Relaxed structures from a DFT study of these cases:
- tetrakis(tert-butoxo)hafnium adsorbed on a full inhibitor layer of trimethoxy(propyl)silane (bound by Si(nPr)(OMe)3 → SiC5H13O2* + CH2O* + ½ H2; 2.0 per nm²) on bare W(110)
- the reaction Hf(OtBu)4 → C16H35HfO4* + H* (by C-H scission; Hf(OtBu)4 = tetrakis(tert-butoxo)hafnium) at a full inhibitor layer of trimethoxy(propyl)silane (bound by Si(nPr)(OMe)3 → SiC5H13O2* + CH2O* + ½ H2; 2.0 per nm²) on bare W(110)
- the reaction Hf(OtBu)4 → Hf(OtBu)3* + OtBu* (Hf(OtBu)4 = tetrakis(tert-butoxo)hafnium) at a full inhibitor layer of trimethoxy(propyl)silane (bound by Si(nPr)(OMe)3 → SiC5H13O2* + CH2O* + ½ H2; 2.0 per nm²) on bare W(110)
- the reaction [C5H13O2Si]* + Hf(OtBu)4 → OtBu* + [C5H13O2Si]Hf(OtBu)3* (Hf(OtBu)4 = tetrakis(tert-butoxo)hafnium) at a full inhibitor layer of trimethoxy(propyl)silane (bound by Si(nPr)(OMe)3 → SiC5H13O2* + CH2O* + ½ H2; 2.0 per nm²) on bare W(110)
- tetrakis(tert-butoxo)hafnium adsorbed on a full inhibitor layer of trimethoxy(propyl)silane (bound by Si(nPr)(OMe)3 → SiC5H13O2* + CH2O* + ½ H2; 2.0 per nm²), less one molecule per cell, on bare W(110)
- the reaction Hf(OtBu)4 → C16H35HfO4* + H* (by C-H scission; Hf(OtBu)4 = tetrakis(tert-butoxo)hafnium) at a full inhibitor layer of trimethoxy(propyl)silane (bound by Si(nPr)(OMe)3 → SiC5H13O2* + CH2O* + ½ H2; 2.0 per nm²), less one molecule per cell, on bare W(110)

They can include metastable forms and reference structures, such as a clean host or a free molecule. Learned potentials proposed many of the starting structures, and made any amorphous part.

A slab (C34H81HfO13Si3W84), relaxed in r2SCAN+rVV10 with the first 42 atoms held:
216
Lattice="12.9382 0 0 -5.9863 11.47 0 0 0 32.5" pbc="T T F"
W 3.862 0.273 6
W 11.586 0.819 6
W 6.373 1.365 6
W 1.159 1.912 6
W 8.883 2.458 6
W 3.669 3.004 6
W -1.545 3.55 6
W 6.179 4.096 6
W 0.965 4.643 6
W 8.69 5.189 6
W 3.476 5.735 6
W -1.738 6.281 6
W 5.986 6.827 6
W 0.772 7.374 6
W 8.497 7.92 6
W 3.283 8.466 6
W -1.931 9.012 6
W 5.793 9.558 6
W 0.579 10.104 6
W -4.635 10.651 6
W 3.09 11.197 6
W 0 0 8.235
W 7.724 0.546 8.235
W 2.51 1.092 8.235
W 10.235 1.639 8.235
W 5.021 2.185 8.235
W -0.193 2.731 8.235
W 7.531 3.277 8.235
W 2.317 3.823 8.235
W 10.042 4.37 8.235
W 4.828 4.916 8.235
W -0.386 5.462 8.235
W 7.338 6.008 8.235
W 2.124 6.554 8.235
W -3.09 7.101 8.235
W 4.635 7.647 8.235
W -0.579 8.193 8.235
W 7.145 8.739 8.235
W 1.931 9.285 8.235
W -3.283 9.832 8.235
W 4.441 10.378 8.235
W -0.772 10.924 8.235
W 5.992 6.824 10.45
W -4.622 10.644 10.417
W 3.868 0.277 10.483
W 11.593 0.816 10.45
W 6.375 1.365 10.478
W 1.152 1.925 10.478
W 8.872 2.465 10.471
W 3.671 2.994 10.478
W -1.552 3.521 10.493
W 6.169 4.103 10.488
W 0.961 4.652 10.455
W 8.694 5.186 10.491
W 3.486 5.733 10.493
W -1.74 6.276 10.463
W 0.808 7.376 10.451
W 8.497 7.907 10.476
W 3.275 8.467 10.494
W -1.931 9.004 10.463
W 5.775 9.558 10.469
W 0.571 10.113 10.474
W 3.086 11.198 10.493
W 7.708 0.529 12.621
W 10.086 4.413 12.648
W 4.806 4.952 12.639
W -0.367 5.419 12.591
W -0.539 8.134 12.579
W 7.181 8.744 12.62
W -3.297 9.829 12.63
W 6.975 11.409 12.562
W 2.455 1.068 12.672
W 10.197 1.62 12.73
W 5.002 2.17 12.698
W -0.201 2.745 12.693
W 7.49 3.288 12.657
W 2.321 3.806 12.697
W 7.326 6.03 12.708
W 2.117 6.511 12.744
W -3.055 7.167 12.714
W 4.576 7.689 12.707
W 1.934 9.32 12.692
W 4.473 10.41 12.694
W -0.791 10.923 12.665
O 11.655 1.835 14.333
C -1.963 8.553 14.322
O -2.05 9.998 14.296
C 11.68 0.399 14.359
O 8.557 6.552 14.392
C 7.441 7.393 14.474
H -0.847 8.33 14.543
H 12.763 0.099 14.581
H 7.732 8.482 14.633
Si 9.217 2.647 14.822
Si 3.042 2.746 14.843
O 2.546 1.065 14.87
O 4.755 2.37 14.886
O 7.594 3.185 14.883
O 9.981 4.195 14.87
O 2.219 6.675 14.934
Si 3.431 7.929 14.936
O 2.317 9.295 14.862
H 11.137 0.017 15.226
H -2.462 8.159 15.211
H 6.759 7.082 15.262
H 6.177 4.528 15.49
H 0.236 6.717 15.5
H 0.792 10.504 15.48
H -4.32 10.807 15.508
H 4.792 0.426 15.63
H -1.861 5.747 15.593
H 6.326 1.331 15.655
H -1.047 4.162 15.675
H 6.027 9.444 15.744
C 5.252 1.4 15.814
C -2.001 4.685 15.801
H 1.112 5.214 15.819
C 1.191 6.301 15.837
H 0.545 8.785 15.809
C 1.281 9.585 15.801
C 1.974 0.3 15.919
C 7.122 4.125 15.857
H 7.845 4.935 15.978
H 3.221 11.372 16.231
H 1.108 0.815 16.348
H 3.573 5.196 16.496
C 9.56 2.002 16.565
H 2.713 0.127 16.708
H 10.646 1.936 16.677
C 2.72 3.217 16.653
H 1.662 3.487 16.747
H 5.04 1.725 16.838
H 6.965 3.601 16.803
H -2.37 4.553 16.823
H 1.422 6.654 16.846
C 3.879 8.008 16.807
C 5.994 9.388 16.836
H 1.694 9.708 16.804
H 7.829 0.752 16.867
H 5.899 7.228 16.943
H -3.85 8.733 16.902
C 8.917 0.676 16.951
H -1.5 9.616 16.977
H 4.645 4.004 17.173
C 3.604 4.342 17.18
H 3.361 8.886 17.208
H 7.011 9.49 17.219
H 5.419 10.248 17.191
H 2.849 2.336 17.295
H 9.233 2.782 17.269
H -3.294 7.094 17.266
H 3.399 7.147 17.282
C 5.327 8.096 17.286
H -0.864 8.007 17.366
C -3.613 8.039 17.711
C -1.271 8.927 17.794
H -0.537 1.403 18.038
H 8.415 7.861 18.288
C 9.281 0.241 18.364
H 0.178 2.983 18.391
H 5.344 8.045 18.382
H -0.507 9.382 18.431
H 10.359 0.12 18.468
H 6.733 1.86 18.576
C 3.228 4.764 18.595
H 2.209 5.164 18.628
C -2.525 8.627 18.605
H 2.825 10.762 18.639
C -0.454 2.188 18.792
H 11.487 2.59 18.982
H 5.782 3.282 19.042
H 3.902 5.528 18.993
H 8.967 0.991 19.095
O -3.001 9.843 19.152
H 3.257 3.899 19.264
C 6.435 2.491 19.415
H -1.819 6.72 19.366
O 1.426 1.075 19.724
C -2.204 7.669 19.749
O 4.552 1.096 19.834
H 7.33 2.95 19.841
H 6.181 11.153 19.931
C 0.166 1.623 20.063
H 0.88 11.345 20.142
Hf 2.974 0.015 20.166
H -3.103 7.468 20.334
H -1.449 8.106 20.407
C 5.695 1.661 20.458
C 12.243 0.506 20.646
H 1.032 3.503 20.673
H 11.235 0.856 20.882
C 6.567 0.518 20.972
C 0.384 2.731 21.091
H 4.588 3.343 21.241
H -0.564 3.189 21.381
H 7.469 0.892 21.461
H 12.701 0.126 21.563
C 5.235 2.547 21.614
H 0.017 11.39 21.692
H 0.862 2.325 21.986
O -3.058 11.078 22.033
H 6.089 3.004 22.12
H 4.677 1.954 22.342
H -3.62 8.534 22.504
H 7.848 9.511 22.659
C -4.14 9.257 23.134
H -1.405 9.453 23.273
C -3.286 10.509 23.31
H 1.009 0.32 23.72
C -1.932 10.159 23.917
H -1.322 11.059 24.019
H -4.35 8.791 24.099
C 1.974 0.072 24.165
H 2.567 0.986 24.234
H -2.052 9.708 24.904
H -4.184 11.162 25.174

A slab (C34H81HfO13Si3W84), relaxed in r2SCAN+rVV10 with the first 42 atoms held:
216
Lattice="12.9382 0 0 -5.9863 11.47 0 0 0 32.5" pbc="T T F"
W 3.862 0.273 6
W 11.586 0.819 6
W 6.373 1.365 6
W 1.159 1.912 6
W 8.883 2.458 6
W 3.669 3.004 6
W -1.545 3.55 6
W 6.179 4.096 6
W 0.965 4.643 6
W 8.69 5.189 6
W 3.476 5.735 6
W -1.738 6.281 6
W 5.986 6.827 6
W 0.772 7.374 6
W 8.497 7.92 6
W 3.283 8.466 6
W -1.931 9.012 6
W 5.793 9.558 6
W 0.579 10.104 6
W -4.635 10.651 6
W 3.09 11.197 6
W 0 0 8.235
W 7.724 0.546 8.235
W 2.51 1.092 8.235
W 10.235 1.639 8.235
W 5.021 2.185 8.235
W -0.193 2.731 8.235
W 7.531 3.277 8.235
W 2.317 3.823 8.235
W 10.042 4.37 8.235
W 4.828 4.916 8.235
W -0.386 5.462 8.235
W 7.338 6.008 8.235
W 2.124 6.554 8.235
W -3.09 7.101 8.235
W 4.635 7.647 8.235
W -0.579 8.193 8.235
W 7.145 8.739 8.235
W 1.931 9.285 8.235
W -3.283 9.832 8.235
W 4.441 10.378 8.235
W -0.772 10.924 8.235
W 11.594 0.813 10.449
W 5.991 6.823 10.448
W -4.621 10.643 10.419
W 3.868 0.277 10.483
W 6.376 1.365 10.478
W 1.151 1.924 10.477
W 8.872 2.465 10.472
W 3.672 2.995 10.477
W -1.551 3.519 10.492
W 6.17 4.103 10.489
W 0.96 4.651 10.454
W 8.695 5.186 10.489
W 3.484 5.734 10.493
W -1.74 6.276 10.464
W 0.807 7.376 10.451
W 8.497 7.908 10.478
W 3.274 8.468 10.493
W -1.931 9.004 10.464
W 5.774 9.558 10.469
W 0.57 10.113 10.475
W 3.085 11.198 10.494
W 7.706 0.53 12.621
W 10.088 4.412 12.643
W 4.807 4.954 12.639
W -0.365 5.418 12.59
W -0.543 8.134 12.579
W 7.178 8.742 12.622
W -3.298 9.829 12.634
W 6.982 11.406 12.557
W 2.459 1.07 12.672
W 10.195 1.619 12.732
W 5.004 2.172 12.697
W -0.201 2.738 12.692
W 7.495 3.286 12.66
W 2.322 3.806 12.693
W 7.325 6.026 12.704
W 2.12 6.508 12.742
W -3.056 7.17 12.72
W 4.576 7.692 12.7
W 1.922 9.321 12.694
W 4.475 10.412 12.698
W -0.794 10.927 12.665
O 11.665 1.799 14.327
C -1.951 8.566 14.33
O -2.046 10.01 14.296
C 11.681 0.358 14.357
O 8.552 6.551 14.39
C 7.418 7.371 14.473
H -0.829 8.354 14.54
H 12.767 0.059 14.569
H 7.673 8.465 14.664
Si 9.254 2.671 14.826
Si 3.046 2.763 14.84
O 2.573 1.072 14.867
O 4.761 2.396 14.887
O 7.623 3.182 14.902
O 9.997 4.228 14.856
Si 3.416 7.954 14.907
O 2.249 9.274 14.852
O 2.256 6.658 14.951
H 6.732 7.023 15.241
H -2.437 8.176 15.228
H 5.17 11.449 15.24
H 6.184 4.488 15.537
H 0.266 6.801 15.49
H 0.841 10.578 15.549
H -4.327 10.83 15.503
H 6.333 1.331 15.623
H -0.993 4.231 15.561
H -1.859 5.79 15.567
H 4.768 0.483 15.711
C 5.271 1.447 15.828
C -1.956 4.72 15.752
C 1.29 9.631 15.849
C 1.935 0.339 15.899
C 7.146 4.111 15.884
H 1.08 5.276 15.876
C 1.199 6.36 15.851
H 0.502 8.88 15.917
H 7.851 4.938 15.991
H 3.19 11.448 16.177
H 1.04 0.863 16.25
H 3.477 5.234 16.495
C 9.649 2.042 16.564
H 10.738 1.95 16.645
C 2.694 3.225 16.65
H 2.622 0.199 16.74
H 1.619 3.429 16.739
H 6.077 8.102 16.73
C 3.936 8.219 16.726
H 5.122 1.828 16.844
H 7.021 3.585 16.836
H -2.268 4.545 16.785
H 9.1 7.149 16.791
H 3.957 9.313 16.831
H 1.779 9.733 16.819
H 1.432 6.738 16.85
C 8.983 0.729 16.951
H 7.897 0.864 16.956
H -3.563 8.893 17.002
C 3.503 4.397 17.2
H 5.303 6.591 17.163
H 2.872 2.345 17.28
H 9.358 2.825 17.279
H 4.557 4.101 17.265
C 5.243 7.677 17.293
H 3.108 7.888 17.37
H -1.333 6.729 17.522
C -3.846 7.969 17.515
H -1.172 8.492 17.624
H 8.077 8.09 17.894
C -1.452 7.593 18.178
H 10.52 0.019 18.297
C 9.446 0.218 18.309
H -1.085 11.082 18.275
H 6.595 0.121 18.411
H 12.894 0.07 18.527
H 1.982 5.177 18.535
C 3.024 4.848 18.575
H 2.954 10.765 18.607
H 1.257 1.263 18.69
C -2.892 7.707 18.673
H -0.434 1.78 18.812
H 9.647 5.574 18.773
C 5.412 8.036 18.767
H 5.487 9.12 18.892
C -0.223 11.131 18.946
H 3.625 5.672 18.966
H -0.772 7.48 19.027
C 0.268 0.976 19.053
H 9.264 0.964 19.087
H 4.134 1.853 19.171
H 6.31 7.59 19.201
H 0.058 10.109 19.214
H 5.811 2.413 19.332
H 3.075 4.026 19.294
C -3.297 6.446 19.432
H 4.555 7.7 19.357
O -2.965 8.805 19.557
C 5.001 1.878 19.837
H 8.636 6.562 19.844
C 5.416 0.456 20.2
H -2.607 6.264 20.259
C 0.327 0.717 20.556
H 5.528 10.922 20.608
H 7.459 0.955 20.735
H 4.726 2.433 20.736
O -4.789 11.096 20.778
O -1.669 11.305 20.839
H 1.895 2.154 20.913
H 11.177 1.157 20.954
Hf -3.154 10.093 20.964
C 11.892 0.346 21.107
H 0.262 2.818 21.107
C 6.588 0.465 21.175
C 0.888 1.939 21.277
H 0.878 10.913 21.439
H 6.312 0.996 22.088
H 11.963 0.139 22.176
H 0.941 1.753 22.352
O -3.106 9.214 22.672
H -1.499 7.132 22.922
H -3.164 6.665 23.308
H -0.641 9.402 23.589
C -2.292 7.212 23.669
C -2.651 8.677 23.897
C -1.426 9.47 24.344
H -1.687 10.522 24.472
H -1.945 6.744 24.593
H 8.279 8.259 24.568
C -3.78 8.803 24.915
H -4.051 9.852 25.044
H -1.035 9.09 25.29
H -3.479 8.399 25.884

A slab (C18H45O9Si3W84), relaxed in r2SCAN+rVV10 with the first 42 atoms held:
159
Lattice="12.9382 0 0 -5.9863 11.47 0 0 0 27.5" pbc="T T F"
W 3.862 0.273 6
W 11.586 0.819 6
W 6.373 1.365 6
W 1.159 1.912 6
W 8.883 2.458 6
W 3.669 3.004 6
W -1.545 3.55 6
W 6.179 4.096 6
W 0.965 4.643 6
W 8.69 5.189 6
W 3.476 5.735 6
W -1.738 6.281 6
W 5.986 6.827 6
W 0.772 7.374 6
W 8.497 7.92 6
W 3.283 8.466 6
W -1.931 9.012 6
W 5.793 9.558 6
W 0.579 10.104 6
W -4.635 10.651 6
W 3.09 11.197 6
W 0 0 8.235
W 7.724 0.546 8.235
W 2.51 1.092 8.235
W 10.235 1.639 8.235
W 5.021 2.185 8.235
W -0.193 2.731 8.235
W 7.531 3.277 8.235
W 2.317 3.823 8.235
W 10.042 4.37 8.235
W 4.828 4.916 8.235
W -0.386 5.462 8.235
W 7.338 6.008 8.235
W 2.124 6.554 8.235
W -3.09 7.101 8.235
W 4.635 7.647 8.235
W -0.579 8.193 8.235
W 7.145 8.739 8.235
W 1.931 9.285 8.235
W -3.283 9.832 8.235
W 4.441 10.378 8.235
W -0.772 10.924 8.235
W 0.956 4.642 10.44
W 0.808 7.382 10.443
W -4.625 10.636 10.415
W 3.871 0.273 10.481
W 11.587 0.813 10.455
W 6.372 1.362 10.485
W 1.149 1.924 10.477
W 8.87 2.472 10.48
W 3.665 2.984 10.476
W -1.55 3.528 10.49
W 6.16 4.092 10.465
W 8.692 5.199 10.484
W 3.484 5.736 10.476
W -1.733 6.278 10.462
W 5.991 6.842 10.482
W 8.504 7.914 10.492
W 3.299 8.495 10.498
W -1.927 9.001 10.473
W 5.775 9.564 10.451
W 0.582 10.108 10.491
W 3.077 11.215 10.501
W 7.703 0.511 12.639
W 4.82 4.929 12.603
W -0.354 5.428 12.598
W 7.347 5.972 12.636
W 2.123 6.525 12.583
W -0.529 8.124 12.597
W -3.29 9.841 12.622
W 6.956 11.39 12.557
W 2.457 1.066 12.664
W 4.988 2.179 12.709
W -0.199 2.769 12.687
W 7.498 3.302 12.654
W 2.318 3.818 12.7
W 10.096 4.435 12.66
W -3.035 7.148 12.736
W 4.631 7.63 12.704
W 7.17 8.781 12.696
W 1.938 9.297 12.744
W -0.786 10.927 12.67
W 10.181 1.645 12.753
W 4.438 10.412 12.782
O 8.381 6.8 14.24
O 11.703 1.89 14.315
C -1.934 8.544 14.346
O -2.031 9.987 14.281
C 11.719 0.461 14.361
H 12.816 0.154 14.54
H -0.832 8.31 14.602
C 7.634 7.97 14.708
O 2.522 1.014 14.857
Si 2.929 2.721 14.858
Si 9.26 2.7 14.861
O 7.609 3.19 14.886
O 9.987 4.258 14.86
O 4.422 7.69 14.913
Si 3.82 9.292 14.917
O 4.655 2.432 14.959
O 2.103 9.024 15.023
H -2.463 8.178 15.232
H 11.228 0.119 15.265
H 3.853 5.77 15.346
H 6.808 7.587 15.312
H 6.105 4.46 15.422
H 8.291 8.567 15.357
H -4.21 10.679 15.447
H 0.267 9.73 15.609
H 4.807 0.49 15.696
H -1.213 4.97 15.718
H -2.621 6.071 15.737
H 6.27 1.499 15.796
C 7.091 4.178 15.789
H 7.739 5.058 15.803
H 1.588 10.885 15.813
C 2.007 0.18 15.883
C 5.187 1.494 15.903
C -2.298 5.036 15.855
C 4.132 6.684 15.875
C 1.311 9.828 15.902
H 1.098 0.61 16.317
H 1.769 5.183 16.26
H 6.396 10.09 16.342
H 1.181 2.725 16.443
H 5.017 6.505 16.496
H 3.296 7 16.502
C 2.206 3.106 16.574
H 2.753 0.054 16.672
C 9.517 2.158 16.662
C 4.272 9.812 16.695
H 8.954 1.233 16.836
H -1.346 2.791 16.804
H 7.003 3.743 16.788
H 10.364 4.68 16.85
H 4.91 1.801 16.917
H 1.45 9.491 16.932
H 3.991 10.854 16.881
H 11.372 1.084 16.977
H 5.974 8.521 16.952
C 2.104 4.536 17.079
C 5.741 9.582 17.059
C 10.93 2.045 17.249
H 8.973 2.921 17.238
H 2.661 2.464 17.341
H 3.096 4.89 17.378
H 3.645 9.222 17.378
H 0.139 4.361 17.974
C 1.148 4.673 18.259
C 6.091 10.021 18.476
H 1.09 5.705 18.617
H 5.924 11.09 18.617
H 7.139 9.812 18.708
C 10.937 2.19 18.766
H 10.56 3.173 19.064
H 1.459 4.044 19.097
H 10.297 1.438 19.236
H -0.994 2.083 19.177
H 5.475 9.493 19.209

A slab (C34H81HfO13Si3W84), relaxed in r2SCAN+rVV10 with the first 42 atoms held:
216
Lattice="12.9382 0 0 -5.9863 11.47 0 0 0 32.5" pbc="T T F"
W 3.862 0.273 6
W 11.586 0.819 6
W 6.373 1.365 6
W 1.159 1.912 6
W 8.883 2.458 6
W 3.669 3.004 6
W -1.545 3.55 6
W 6.179 4.096 6
W 0.965 4.643 6
W 8.69 5.189 6
W 3.476 5.735 6
W -1.738 6.281 6
W 5.986 6.827 6
W 0.772 7.374 6
W 8.497 7.92 6
W 3.283 8.466 6
W -1.931 9.012 6
W 5.793 9.558 6
W 0.579 10.104 6
W -4.635 10.651 6
W 3.09 11.197 6
W 0 0 8.235
W 7.724 0.546 8.235
W 2.51 1.092 8.235
W 10.235 1.639 8.235
W 5.021 2.185 8.235
W -0.193 2.731 8.235
W 7.531 3.277 8.235
W 2.317 3.823 8.235
W 10.042 4.37 8.235
W 4.828 4.916 8.235
W -0.386 5.462 8.235
W 7.338 6.008 8.235
W 2.124 6.554 8.235
W -3.09 7.101 8.235
W 4.635 7.647 8.235
W -0.579 8.193 8.235
W 7.145 8.739 8.235
W 1.931 9.285 8.235
W -3.283 9.832 8.235
W 4.441 10.378 8.235
W -0.772 10.924 8.235
W 0.964 4.638 10.45
W 5.775 9.567 10.45
W -4.627 10.638 10.414
W 3.869 0.269 10.47
W 11.585 0.82 10.461
W 6.373 1.357 10.469
W 1.149 1.932 10.479
W 8.873 2.473 10.471
W 3.66 2.981 10.467
W -1.538 3.559 10.522
W 6.156 4.09 10.451
W 8.697 5.2 10.482
W 3.48 5.732 10.482
W -1.732 6.275 10.469
W 5.994 6.844 10.475
W 0.8 7.361 10.467
W 8.504 7.917 10.484
W 3.3 8.497 10.494
W -1.924 8.998 10.468
W 0.588 10.103 10.48
W 3.082 11.215 10.505
W 7.711 0.51 12.625
W 7.473 3.296 12.618
W 4.831 4.921 12.59
W 7.318 5.978 12.617
W 2.146 6.539 12.589
W -0.533 8.152 12.589
W -3.282 9.85 12.617
W 6.957 11.397 12.56
W 2.454 1.069 12.65
W 4.991 2.152 12.674
W -0.21 2.75 12.681
W 2.36 3.766 12.749
W 10.035 4.444 12.67
W -3.04 7.159 12.714
W 4.645 7.635 12.693
W 7.178 8.79 12.698
W 1.939 9.298 12.742
W -0.776 10.929 12.652
W 10.165 1.664 12.762
W -0.385 5.464 12.836
W 4.466 10.414 12.792
H 1.404 5.148 13.673
O 8.325 6.949 14.167
O 11.694 1.893 14.322
C -1.926 8.583 14.32
O -2.033 10.019 14.279
C 11.741 0.469 14.388
H -0.091 0.192 14.541
H -0.827 8.344 14.588
C 7.691 8.136 14.738
O 4.737 2.228 14.847
Si 9.114 2.687 14.838
O 7.445 3.099 14.837
O 2.449 1.012 14.851
Si 3.031 2.657 14.931
O 4.375 7.628 14.875
Si 3.87 9.266 14.924
O 9.769 4.252 15
C -0.631 5.597 15.045
O 2.141 9.17 14.996
H -0.857 4.528 15.16
H -1.586 6.097 15.153
H 1.688 7.077 15.167
H -2.443 8.187 15.202
H 11.289 0.131 15.317
H 5.781 4.158 15.303
H -4.507 8.666 15.348
H -4.447 10.727 15.343
H 6.32 1.063 15.38
H 7.29 5.08 15.44
H 6.889 7.794 15.387
H 4.198 5.703 15.516
C 6.819 4.114 15.621
C 5.319 1.28 15.743
H 2.151 5.452 15.7
H 0.321 9.835 15.664
C 2.006 0.101 15.85
H 4.738 0.354 15.761
C 4.656 6.637 15.847
H 5.734 6.494 15.929
C 1.371 9.898 15.948
H 9.297 6.021 15.962
C 1.622 6.359 15.986
H 1.674 10.952 15.957
C 9.63 5.012 16.208
H 9.657 0.855 16.32
C 0.183 6.036 16.277
H 6.432 9.939 16.281
H -3.141 11.195 16.439
H 1.276 0.585 16.507
C 9.481 1.91 16.538
H 5.372 1.716 16.745
H 6.875 3.851 16.681
H -2.359 5.058 16.73
C 4.319 9.697 16.716
H 10.461 2.304 16.844
C 2.895 2.821 16.835
H 4.248 6.927 16.815
O -0.428 7.221 16.84
H 0.42 3.987 16.923
H 8.895 4.544 16.86
H 2.093 6.799 16.872
H 1.513 9.465 16.943
H 3.957 10.703 16.935
H 1.843 2.83 17.13
C 5.796 9.604 17.108
H 3.258 1.842 17.171
H 4.689 3.951 17.25
H 6.069 8.558 17.277
H 7.51 1.636 17.39
C 0.145 4.946 17.357
H 3.715 9.046 17.364
H 3.216 4.861 17.468
C 3.662 3.878 17.622
C 8.496 1.985 17.709
H -0.85 4.846 17.79
H 8.357 3.021 18.034
H 11.908 0.011 18.183
H 0.847 5.171 18.172
C 6.122 10.419 18.353
H 2.982 0.288 18.562
H 5.532 0.496 18.571
H 7.172 10.316 18.634
H 8.978 0.099 18.673
H 8.742 6.187 18.675
Hf -0.676 7.802 18.674
O -1.512 9.565 18.684
C 8.952 1.165 18.912
H 10.247 4.172 18.927
C 3.701 3.56 19.114
H 3.659 7.84 19.055
H 9.959 1.456 19.224
H 5.509 10.103 19.203
H 4.148 2.579 19.285
H 2.97 6.219 19.258
H 2.69 3.536 19.533
O 1.042 7.958 19.539
C -2.951 11.273 19.536
C 5.547 0.034 19.56
H -3.768 10.553 19.608
H 4.281 4.297 19.675
O -1.784 6.574 19.653
C -1.621 10.553 19.708
H 0.496 10.949 19.663
H 8.282 1.298 19.765
C 8.786 6.335 19.757
C 3.263 7.128 19.783
C 10.322 4.362 19.999
H 8.663 7.401 19.962
H 7.956 5.793 20.216
H 2.897 0.564 20.307
H 5.525 0.823 20.316
H -1.632 4.035 20.34
C -2.81 5.846 20.297
H 2.767 9.761 20.362
H 9.562 3.763 20.505
H 4.058 6.882 20.49
C 2.058 7.727 20.499
H 1.234 5.815 21.072
C 2.437 9.062 21.133
C -1.59 9.876 21.078
H -2.435 9.19 21.173
H -0.664 9.309 21.211
C 1.519 6.757 21.546
H 1.584 9.5 21.654
C -2.707 6.091 21.8
H 3.249 8.932 21.851
H -1.651 10.612 21.883
H -2.833 7.151 22.025
H 0.635 7.177 22.03
H -1.726 5.775 22.162
H 9.465 5.529 22.338
H 2.269 6.548 22.312
